Relaxed structures: P63mc AlN(10-10) on C2/m Zn2V2O7(110)

5 cells of AlN(10-10) on 3 of Zn2V2O7(110), with [2-423] along [1-1-2]; the film is strained by +4.9% and −3.0% in the plane and −0.5% along its normal. The learned potential PET-MAD placed the film on the substrate, for up to three pairs of terminations. DFT then relaxed up to 6 Å on each side of the interface, with the rest of the substrate held and the rest of the film rigid, and the same atoms of each slab alone.

The interface (70 Al, 70 N, 84 O, 24 V and 24 Zn atoms), relaxed in r2SCAN+rVV10:
272
Lattice="-5.7481 5.263 0 -9.1547 -5.263 0 0 0 51.2" pbc="T T F"
O -9.551 -2.874 6.791
O -10.332 2.389 6.791
O -5.364 2.389 6.791
O -12.2 0.078 6.923
O -7.232 0.078 6.923
O -2.264 0.078 6.923
Zn -13.123 -1.596 7.432
Zn -8.156 -1.596 7.432
Zn -3.188 -1.596 7.432
V -10.653 -3.842 7.646
V -11.433 1.421 7.646
V -6.466 1.421 7.646
O -11.812 -2.806 8.399
O -6.844 -2.806 8.399
O -7.625 2.457 8.399
O -9.705 -4.514 8.962
O -10.486 0.749 8.962
O -5.518 0.749 8.962
O -8.774 -1.314 9.285
O -3.807 -1.314 9.285
O -4.587 3.949 9.285
V -9.703 -0.212 10.171
V -4.735 -0.212 10.171
V -5.516 5.05 10.171
Zn -7.332 -2.493 10.428
Zn -8.112 2.77 10.428
Zn -3.144 2.77 10.428
O -8.001 -4.298 10.974
O -11.06 -0.949 11.005
O -6.092 -0.949 11.005
O -8.781 0.965 10.974
O -3.814 0.965 10.974
O -6.872 4.314 11.005
O -8.579 -1.501 11.832
O -3.611 -1.5 11.832
O -4.392 3.762 11.832
O -10.809 -3.398 11.971
O -11.589 1.865 11.971
O -6.622 1.865 11.971
Zn -12.277 0.043 12.379
Zn -7.309 0.043 12.379
Zn -2.341 0.043 12.379
V -9.89 -2.191 12.739
V -4.923 -2.191 12.739
V -5.703 3.072 12.739
O -10.809 -1.103 13.667
O -5.841 -1.103 13.667
O -6.622 4.16 13.667
O -9.012 -3.089 13.954
O -9.793 2.174 13.954
O -4.825 2.174 13.954
O -12.964 0.188 14.24
O -7.997 0.188 14.24
O -3.029 0.188 14.24
V -8.135 -3.987 15.169
V -8.915 1.276 15.169
V -3.948 1.276 15.169
Zn -11.496 -0.958 15.529
Zn -6.529 -0.958 15.529
Zn -7.309 4.305 15.529
O -7.216 -2.78 15.936
O -7.997 2.483 15.936
O -3.029 2.483 15.936
O -9.46 -4.669 16.092
O -10.24 0.594 16.092
O -5.273 0.594 16.092
O -12.752 0.036 16.846
O -7.784 0.036 16.846
O -2.817 0.036 16.846
O -10.028 -1.853 17.002
O -5.061 -1.853 17.002
O -5.841 3.409 17.002
Zn -10.716 -3.676 17.41
Zn -11.496 1.587 17.41
Zn -6.529 1.587 17.41
V -14.077 -0.646 17.77
V -9.11 -0.646 17.77
V -4.142 -0.646 17.77
O -9.248 -4.821 18.699
O -10.028 0.442 18.699
O -5.061 0.442 18.699
O -13.2 -1.544 18.985
O -8.232 -1.544 18.985
O -3.264 -1.544 18.985
O -6.436 -3.53 19.271
O -7.216 1.733 19.271
O -2.249 1.733 19.271
V -7.354 -2.442 20.2
V -8.135 2.82 20.2
V -3.167 2.821 20.2
Zn -10.716 0.587 20.56
Zn -5.748 0.587 20.56
Zn -0.78 0.587 20.56
O -11.274 -1.315 20.855
O -6.41 -1.272 20.941
O -7.189 3.989 20.989
O -8.664 -3.076 21.131
O -9.443 2.207 21.125
O -4.339 2.156 21.322
O -14.059 -0.356 21.647
O -4.363 -0.252 21.913
O -9.289 -0.236 22.006
O -11.865 1.48 22.004
O -6.857 1.451 21.957
O -1.912 1.472 22.084
Zn -4.949 -2.102 22.348
Zn -5.786 3.186 22.312
Zn -9.87 -2.146 22.367
V -13.011 0.385 22.751
V -3.338 0.769 22.821
V -7.966 0.416 22.857
O -12.082 -1.002 23.396
O -7.252 -1.115 23.478
O -2.543 -0.718 23.585
O -8.11 -4.17 23.966
O -8.442 1.35 24.096
O -4.019 1.577 24.112
O -5.738 3.735 24.238
O -9.695 -2.084 24.377
O -4.817 -1.924 24.359
V -10.994 -1.012 24.782
V -6.394 -1.569 24.934
V -7.242 4.294 24.896
O -10.656 0.541 25.117
Zn -8.836 -3.485 25.703
Zn -9.511 2.084 25.677
Zn -4.581 2.731 25.693
O -1.534 0.477 25.796
O -6.823 -2.903 25.944
O -6.529 -0.222 25.892
O -7.707 3.062 25.987
O -11.939 -1.663 26.059
N -5.155 3.298 27.51
N -8.994 -3.946 27.607
Al -6.062 -3.316 27.629
N -9.493 -0.863 27.622
N -9.979 2.296 27.568
Al -11.251 -1.276 27.716
Al -6.359 -0.159 27.703
N -4.581 0.238 27.712
Al -1.658 0.825 27.655
Al -6.965 2.932 27.68
Al -3.848 -1.263 28.426
Al -13.961 -0.223 28.361
N -12.132 0.232 28.403
Al -9.164 0.788 28.4
N -7.315 1.267 28.443
N -11.63 -2.967 28.476
Al -8.662 -2.259 28.457
N -6.809 -1.843 28.491
N -1.983 -0.848 28.475
Al -4.312 1.866 28.474
N -14.49 -0.321 30.209
Al -11.539 0.325 30.237
N -9.692 0.741 30.244
Al -11.051 -2.85 30.273
N -9.212 -2.425 30.275
Al -6.24 -1.783 30.275
N -4.392 -1.381 30.262
Al -1.438 -0.74 30.272
Al -6.73 1.37 30.262
N -4.886 1.81 30.279
Al -8.422 -3.903 31.115
N -6.576 -3.473 31.118
N -11.856 -1.359 31.108
Al -8.901 -0.736 31.12
N -7.047 -0.306 31.125
Al -4.088 0.31 31.117
N -2.233 0.736 31.126
Al -9.365 2.411 31.123
N -7.516 2.844 31.124
Al -4.552 3.479 31.122
N -8.98 -3.998 32.927
Al -6.018 -3.369 32.918
Al -11.298 -1.264 32.918
N -9.448 -0.84 32.927
Al -6.487 -0.211 32.918
N -4.637 0.213 32.927
Al -1.675 0.841 32.918
N -9.917 2.318 32.927
Al -6.955 2.946 32.918
N -5.105 3.37 32.927
N -11.62 -2.945 33.79
Al -8.658 -2.316 33.799
N -6.808 -1.893 33.79
Al -3.846 -1.264 33.799
N -1.996 -0.84 33.79
Al -13.938 -0.211 33.799
N -12.088 0.212 33.79
Al -9.126 0.841 33.799
N -7.276 1.265 33.79
Al -4.315 1.894 33.799
Al -11.064 -2.843 35.59
N -9.214 -2.419 35.598
Al -6.252 -1.79 35.59
N -4.403 -1.366 35.598
Al -1.441 -0.738 35.59
N -14.494 -0.313 35.598
Al -11.532 0.315 35.59
N -9.682 0.739 35.598
Al -6.721 1.368 35.59
N -4.871 1.792 35.598
Al -8.424 -3.895 36.471
N -6.574 -3.472 36.462
N -11.854 -1.366 36.462
Al -8.892 -0.737 36.471
N -7.042 -0.314 36.462
Al -4.081 0.315 36.471
N -2.231 0.739 36.462
Al -9.36 2.42 36.471
N -7.51 2.844 36.462
Al -4.549 3.473 36.471
N -8.98 -3.998 38.27
Al -6.018 -3.369 38.262
Al -11.298 -1.264 38.262
N -9.448 -0.84 38.27
Al -6.487 -0.211 38.262
N -4.637 0.213 38.27
Al -1.675 0.841 38.262
N -9.917 2.318 38.27
Al -6.955 2.946 38.262
N -5.105 3.37 38.27
N -11.62 -2.945 39.133
Al -8.658 -2.316 39.142
N -6.808 -1.893 39.133
Al -3.846 -1.264 39.142
N -1.996 -0.84 39.133
Al -13.938 -0.211 39.142
N -12.088 0.212 39.133
Al -9.126 0.841 39.142
N -7.276 1.265 39.133
Al -4.315 1.894 39.142
Al -11.076 -2.847 40.939
N -9.221 -2.418 40.945
Al -6.265 -1.794 40.939
N -4.41 -1.366 40.945
Al -1.453 -0.742 40.939
N -14.501 -0.313 40.945
Al -11.545 0.311 40.939
N -9.69 0.739 40.945
Al -6.733 1.363 40.939
N -4.878 1.792 40.945
Al -8.414 -3.894 41.769
N -6.575 -3.473 41.796
N -11.855 -1.368 41.796
Al -8.882 -0.736 41.769
N -7.043 -0.315 41.796
Al -4.071 0.317 41.769
N -2.232 0.738 41.796
Al -9.351 2.422 41.769
N -7.511 2.843 41.796
Al -4.539 3.474 41.769
N -9.011 -3.991 43.62
N -9.479 -0.833 43.62
N -4.668 0.22 43.62
N -9.947 2.325 43.62
N -5.136 3.377 43.62
Al -6.049 -3.381 43.673
Al -11.329 -1.275 43.673
Al -6.518 -0.223 43.673
Al -1.706 0.83 43.673
Al -6.986 2.935 43.673
Al -8.55 -2.294 44.226
Al -3.739 -1.242 44.226
Al -13.83 -0.189 44.226
Al -9.018 0.863 44.226
Al -4.207 1.916 44.226
N -11.648 -2.949 44.411
N -6.836 -1.897 44.411
N -2.025 -0.844 44.411
N -12.116 0.208 44.411
N -7.304 1.261 44.411

The strained slab of P63mc AlN(10-10) alone (70 Al and 70 N atoms), relaxed in r2SCAN+rVV10:
140
Lattice="-5.7481 5.263 0 -9.1547 -5.263 0 0 0 30.24" pbc="T T F"
N -8.996 -4.008 6.735
N -9.465 -0.851 6.736
N -4.653 0.202 6.736
N -9.933 2.307 6.736
N -5.121 3.36 6.736
Al -5.898 -3.347 6.922
Al -11.178 -1.242 6.922
Al -6.366 -0.189 6.922
Al -1.555 0.863 6.922
Al -6.835 2.969 6.922
N -11.642 -2.94 7.535
Al -8.678 -2.336 7.469
N -6.83 -1.888 7.535
Al -3.867 -1.283 7.469
N -2.019 -0.835 7.535
Al -13.958 -0.231 7.469
N -12.11 0.218 7.535
Al -9.146 0.822 7.469
N -7.299 1.27 7.535
Al -4.335 1.874 7.469
Al -11.043 -2.845 9.374
N -9.204 -2.426 9.351
Al -6.231 -1.793 9.374
N -4.393 -1.373 9.351
Al -1.42 -0.74 9.374
N -14.484 -0.321 9.351
Al -11.511 0.313 9.374
N -9.673 0.732 9.351
Al -6.7 1.365 9.375
N -4.861 1.784 9.351
Al -8.425 -3.906 10.202
N -6.569 -3.475 10.205
N -11.849 -1.369 10.205
Al -8.893 -0.749 10.202
N -7.038 -0.317 10.205
Al -4.081 0.304 10.202
N -2.226 0.736 10.205
Al -9.361 2.409 10.202
N -7.506 2.841 10.205
Al -4.55 3.462 10.202
N -8.968 -4.003 12.016
Al -6.006 -3.375 12.008
Al -11.286 -1.27 12.008
N -9.436 -0.845 12.016
Al -6.475 -0.217 12.008
N -4.625 0.207 12.016
Al -1.663 0.836 12.008
N -9.905 2.312 12.016
Al -6.943 2.941 12.008
N -5.093 3.365 12.016
N -11.607 -2.951 12.88
Al -8.646 -2.322 12.889
N -6.796 -1.898 12.88
Al -3.834 -1.269 12.889
N -1.985 -0.846 12.88
Al -13.926 -0.217 12.889
N -12.076 0.207 12.88
Al -9.114 0.836 12.889
N -7.264 1.259 12.88
Al -4.303 1.888 12.889
Al -11.052 -2.849 14.68
N -9.202 -2.424 14.688
Al -6.24 -1.796 14.68
N -4.391 -1.372 14.688
Al -1.429 -0.743 14.68
N -14.482 -0.319 14.688
Al -11.52 0.309 14.68
N -9.671 0.733 14.688
Al -6.709 1.362 14.68
N -4.859 1.786 14.688
Al -8.412 -3.901 15.56
N -6.562 -3.477 15.551
N -11.842 -1.372 15.551
Al -8.88 -0.743 15.56
N -7.03 -0.319 15.551
Al -4.069 0.31 15.56
N -2.219 0.733 15.551
Al -9.348 2.415 15.56
N -7.498 2.838 15.551
Al -4.537 3.467 15.56
N -8.968 -4.003 17.36
Al -6.006 -3.375 17.351
Al -11.286 -1.27 17.351
N -9.436 -0.845 17.36
Al -6.475 -0.217 17.351
N -4.625 0.207 17.36
Al -1.663 0.836 17.351
N -9.905 2.312 17.36
Al -6.943 2.941 17.351
N -5.093 3.365 17.36
N -11.607 -2.951 18.223
Al -8.646 -2.322 18.232
N -6.796 -1.898 18.223
Al -3.834 -1.269 18.232
N -1.985 -0.846 18.223
Al -13.926 -0.217 18.232
N -12.076 0.207 18.223
Al -9.114 0.836 18.232
N -7.264 1.259 18.223
Al -4.303 1.888 18.232
Al -11.064 -2.853 20.029
N -9.209 -2.424 20.035
Al -6.253 -1.8 20.029
N -4.398 -1.371 20.035
Al -1.441 -0.748 20.029
N -14.489 -0.319 20.035
Al -11.533 0.305 20.029
N -9.678 0.734 20.035
Al -6.721 1.358 20.029
N -4.866 1.786 20.035
Al -8.402 -3.9 20.858
N -6.563 -3.478 20.885
N -11.843 -1.373 20.885
Al -8.87 -0.742 20.858
N -7.031 -0.321 20.885
Al -4.059 0.311 20.858
N -2.22 0.732 20.885
Al -9.338 2.416 20.858
N -7.499 2.837 20.885
Al -4.527 3.469 20.858
N -8.999 -3.997 22.71
N -9.467 -0.839 22.71
N -4.656 0.214 22.71
N -9.935 2.319 22.71
N -5.124 3.372 22.71
Al -6.037 -3.386 22.763
Al -11.317 -1.281 22.763
Al -6.505 -0.228 22.763
Al -1.694 0.824 22.763
Al -6.974 2.929 22.763
Al -8.538 -2.3 23.316
Al -3.727 -1.248 23.316
Al -13.818 -0.195 23.316
Al -9.006 0.858 23.316
Al -4.195 1.91 23.316
N -11.636 -2.955 23.5
N -6.824 -1.903 23.5
N -2.013 -0.85 23.5
N -12.104 0.203 23.5
N -7.293 1.255 23.5
